Relaxed crystal structures

NaOsO3 (P-1), relaxed in r2SCAN:
{"group": "P-1", "cell": {"a": 6.059, "b": 6.203, "c": 6.248, "alpha": 49.24, "beta": 47.84, "gamma": 47.76}, "sites": [["Na", "2i", 0.3512, 0.3634, 0.3481], ["Os", "2i", 0.2, 0.1457, 0.1469], ["O", "2i", 0.5852, 0.9582, 0.2051], ["O", "2i", 0.1996, 0.5564, 0.932], ["O", "2i", 0.9353, 0.1988, 0.5506]]}

NaRuO3 (Cmcm), relaxed in r2SCAN:
{"group": "Cmcm", "cell": {"a": 2.942, "b": 10.278, "c": 7.285}, "sites": [["Na", "4c", 0, 0.2571, 0.25], ["Ru", "4a", 0, 0, 0], ["O", "4c", 0, 0.9397, 0.25], ["O", "8f", 0.5, 0.1217, 0.0509]]}
